Relaxed structures: I41/amd YSi2(001) on F-43m ZnTe(100)

5 cells of YSi2(001) on 4 of ZnTe(100), with [2-10] along [01-1]; the film is strained by −2.6% and −2.6% in the plane and +3.6% along its normal. The learned potential PET-MAD placed the film on the substrate, for up to three pairs of terminations. DFT then relaxed up to 6 Å on each side of the interface, with the rest of the substrate held and the rest of the film rigid, and the same atoms of each slab alone.

The interface (40 Si, 24 Te, 20 Y and 24 Zn atoms), relaxed in r2SCAN+rVV10:
108
Lattice="0 8.606 0 -8.606 0 0 0 0 44.8" pbc="T T F"
Zn -0.003 0.005 6.724
Zn -4.306 4.308 6.724
Te -4.299 1.874 6.768
Te -8.604 2.439 6.772
Te -8.602 6.177 6.768
Te -4.301 6.742 6.772
Zn -6.45 2.152 8.361
Zn -2.15 2.154 8.363
Zn -6.452 6.457 8.363
Zn -2.147 6.455 8.361
Te -6.468 0.002 9.899
Te -2.138 0 9.898
Te -6.441 4.303 9.898
Te -2.165 4.304 9.899
Zn -4.303 0 11.423
Zn 0 0 11.423
Zn -4.303 4.303 11.423
Zn 0 4.303 11.423
Te -4.303 2.151 12.944
Te 0 2.151 12.944
Te -4.303 6.455 12.944
Te 0 6.455 12.944
Zn -6.455 2.151 14.466
Zn -2.151 2.151 14.466
Zn -6.455 6.455 14.466
Zn -2.151 6.455 14.466
Te -6.455 0 15.987
Te -2.151 0 15.987
Te -6.455 4.303 15.987
Te -2.151 4.303 15.987
Zn -4.303 0 17.509
Zn 0 0 17.509
Zn -4.303 4.303 17.509
Zn 0 4.303 17.509
Te -4.277 2.138 19.04
Te -0.026 2.147 19.013
Te -4.328 6.466 19.028
Te -0.002 6.461 19.031
Zn -6.472 2.276 20.49
Zn -2.173 6.334 20.53
Zn -2.128 1.958 20.604
Zn -6.474 6.671 20.573
Te -2.227 4.179 22.03
Te -6.238 4.431 21.989
Te -6.63 0.221 22.12
Te -2.053 8.401 22.146
Zn -4.332 0.228 23.349
Zn -8.504 4.363 23.267
Si -8.272 0.168 24.747
Si -3.285 2.071 24.726
Si -6.625 3.578 24.766
Si -1.612 5.287 24.756
Si -5.079 6.968 24.814
Y -2.342 7.953 25.503
Y -5.812 1.053 26.048
Y -0.648 2.756 26.001
Y -4.126 4.485 26.031
Y -7.566 6.194 26.05
Si -3.209 1.847 27.047
Si -8.455 0.175 27.112
Si -1.546 5.371 27.117
Si -4.884 7.083 27.121
Si -6.707 3.621 27.152
Si -4.052 0.186 28.42
Si -7.575 1.894 28.449
Si -2.4 3.601 28.376
Si -5.819 5.362 28.406
Si -0.7 7.079 28.455
Y -1.54 1.053 29.644
Y -4.962 2.768 29.621
Y -8.42 4.484 29.645
Y -3.263 6.195 29.634
Y -6.684 7.927 29.638
Si -4.111 0.185 30.833
Si -7.553 1.906 30.833
Si -2.39 3.627 30.833
Si -5.832 5.348 30.833
Si -0.668 7.07 30.833
Si -5.837 1.039 32.168
Si -0.673 2.76 32.168
Si -4.115 4.481 32.168
Si -7.558 6.203 32.168
Si -2.394 7.924 32.168
Y -8.419 0.179 33.31
Y -3.255 1.9 33.31
Y -6.697 3.621 33.31
Y -1.534 5.342 33.31
Y -4.976 7.064 33.31
Si -5.836 1.04 34.516
Si -0.672 2.761 34.516
Si -4.114 4.482 34.516
Si -7.557 6.204 34.516
Si -2.393 7.925 34.516
Si -1.536 1.043 35.825
Si -4.978 2.764 35.825
Si -8.42 4.485 35.825
Si -3.257 6.207 35.825
Si -6.699 7.928 35.825
Y -4.113 0.181 37
Y -7.555 1.902 37
Y -2.392 3.624 37
Y -5.834 5.345 37
Y -0.67 7.066 37
Si -1.528 1.045 38.132
Si -4.971 2.766 38.132
Si -8.413 4.487 38.132
Si -3.25 6.208 38.132
Si -6.692 7.93 38.132

The strained slab of I41/amd YSi2(001) alone (40 Si and 20 Y atoms), relaxed in r2SCAN+rVV10:
60
Lattice="0 8.606 0 -8.606 0 0 0 0 26.88" pbc="T T F"
Si -8.419 0.185 6.768
Si -3.256 1.907 6.768
Si -6.698 3.628 6.768
Si -1.535 5.349 6.768
Si -4.977 7.07 6.768
Y -5.838 1.046 7.931
Y -0.674 2.767 7.931
Y -4.117 4.489 7.931
Y -7.559 6.21 7.931
Y -2.395 7.931 7.931
Si -8.42 0.186 9.067
Si -3.256 1.907 9.067
Si -6.699 3.628 9.067
Si -1.535 5.35 9.067
Si -4.977 7.071 9.067
Si -4.116 0.186 10.368
Si -7.558 1.907 10.368
Si -2.395 3.628 10.368
Si -5.837 5.349 10.368
Si -0.673 7.07 10.368
Y -1.534 1.046 11.567
Y -4.976 2.768 11.567
Y -8.418 4.489 11.567
Y -3.255 6.21 11.567
Y -6.697 7.931 11.567
Si -4.115 0.188 12.766
Si -7.557 1.909 12.766
Si -2.394 3.63 12.766
Si -5.836 5.351 12.766
Si -0.672 7.072 12.766
Si -5.84 1.042 14.101
Si -0.677 2.763 14.101
Si -4.119 4.484 14.101
Si -7.562 6.205 14.101
Si -2.398 7.926 14.101
Y -8.423 0.181 15.244
Y -3.259 1.903 15.244
Y -6.701 3.624 15.244
Y -1.538 5.345 15.244
Y -4.98 7.066 15.244
Si -5.84 1.043 16.45
Si -0.676 2.764 16.45
Si -4.118 4.485 16.45
Si -7.561 6.206 16.45
Si -2.397 7.928 16.45
Si -1.539 1.046 17.759
Si -4.982 2.767 17.759
Si -8.424 4.488 17.759
Si -3.261 6.209 17.759
Si -6.703 7.93 17.759
Y -4.117 0.184 18.934
Y -7.559 1.905 18.934
Y -2.395 3.626 18.934
Y -5.838 5.348 18.934
Y -0.674 7.069 18.934
Si -1.532 1.048 20.066
Si -4.975 2.769 20.066
Si -8.417 4.49 20.066
Si -3.253 6.211 20.066
Si -6.696 7.932 20.066

The interface (40 Si, 24 Te, 20 Y and 24 Zn atoms), relaxed in r2SCAN+rVV10:
108
Lattice="0 8.606 0 -8.606 0 0 0 0 48" pbc="T T F"
Te -4.298 2.135 6.683
Te -8.601 6.438 6.683
Zn -5.872 2.158 8.61
Zn -2.727 2.161 8.615
Zn -7.03 6.464 8.615
Zn -1.569 6.461 8.61
Te -6.455 0.009 10.006
Te -2.15 0.004 10.004
Te -6.453 4.307 10.004
Te -2.152 4.312 10.006
Zn 0 0.021 11.544
Zn -8.605 4.281 11.542
Zn -4.303 4.324 11.544
Zn -4.302 8.584 11.542
Te -4.303 2.151 13.056
Te 0 2.151 13.056
Te -4.303 6.455 13.056
Te 0 6.455 13.056
Zn -6.455 2.151 14.577
Zn -2.151 2.151 14.577
Zn -6.455 6.455 14.577
Zn -2.151 6.455 14.577
Te -6.455 0 16.098
Te -2.151 0 16.098
Te -6.455 4.303 16.098
Te -2.151 4.303 16.098
Zn -4.303 0 17.62
Zn 0 0 17.62
Zn -4.303 4.303 17.62
Zn 0 4.303 17.62
Te -4.303 2.151 19.141
Te 0 2.151 19.141
Te -4.303 6.455 19.141
Te 0 6.455 19.141
Zn -6.436 2.15 20.647
Zn -6.471 6.449 20.643
Zn -2.174 2.138 20.665
Zn -2.129 6.461 20.669
Te -6.459 4.301 22.162
Te -2.159 4.297 22.2
Te -6.455 8.599 22.161
Te -2.158 8.604 22.234
Zn -0.001 3.699 23.548
Zn -8.585 0.609 23.564
Zn -4.321 4.887 23.561
Zn -4.338 7.995 23.582
Te -8.345 2.164 25.514
Te -4.459 6.429 25.532
Si -6.352 0.053 28.073
Si -1.217 1.782 28.097
Si -4.609 3.475 28.052
Si -8.093 5.22 28.053
Si -2.874 6.921 28.097
Y -3.76 0.901 29.25
Y -7.218 2.627 29.217
Y -5.483 6.074 29.191
Y -2.047 4.35 29.285
Y -0.331 7.803 29.252
Si -6.347 0.046 30.379
Si -1.177 1.769 30.428
Si -4.646 3.491 30.358
Si -8.054 5.214 30.359
Si -2.918 6.934 30.422
Si -2.048 0.047 31.715
Si -5.485 1.77 31.68
Si -0.311 3.507 31.694
Si -3.783 5.198 31.691
Si -7.213 6.932 31.68
Y -8.063 0.912 32.899
Y -2.909 2.632 32.903
Y -6.349 4.351 32.878
Y -1.185 6.071 32.902
Y -4.637 7.79 32.897
Si -2.047 0.05 34.098
Si -5.49 1.771 34.098
Si -0.326 3.493 34.098
Si -3.768 5.214 34.098
Si -7.211 6.935 34.098
Si -3.773 0.904 35.433
Si -7.215 2.626 35.433
Si -2.052 4.347 35.433
Si -5.494 6.068 35.433
Si -0.331 7.789 35.433
Y -6.355 0.044 36.576
Y -1.192 1.765 36.576
Y -4.634 3.486 36.576
Y -8.076 5.208 36.576
Y -2.913 6.929 36.576
Si -3.772 0.905 37.782
Si -7.214 2.626 37.782
Si -2.051 4.348 37.782
Si -5.493 6.069 37.782
Si -0.33 7.79 37.782
Si -8.078 0.908 39.091
Si -2.914 2.629 39.091
Si -6.357 4.351 39.091
Si -1.193 6.072 39.091
Si -4.635 7.793 39.091
Y -2.049 0.046 40.266
Y -5.492 1.768 40.266
Y -0.328 3.489 40.266
Y -3.77 5.21 40.266
Y -7.213 6.931 40.266
Si -8.071 0.91 41.398
Si -2.907 2.631 41.398
Si -6.35 4.352 41.398
Si -1.186 6.074 41.398
Si -4.628 7.795 41.398
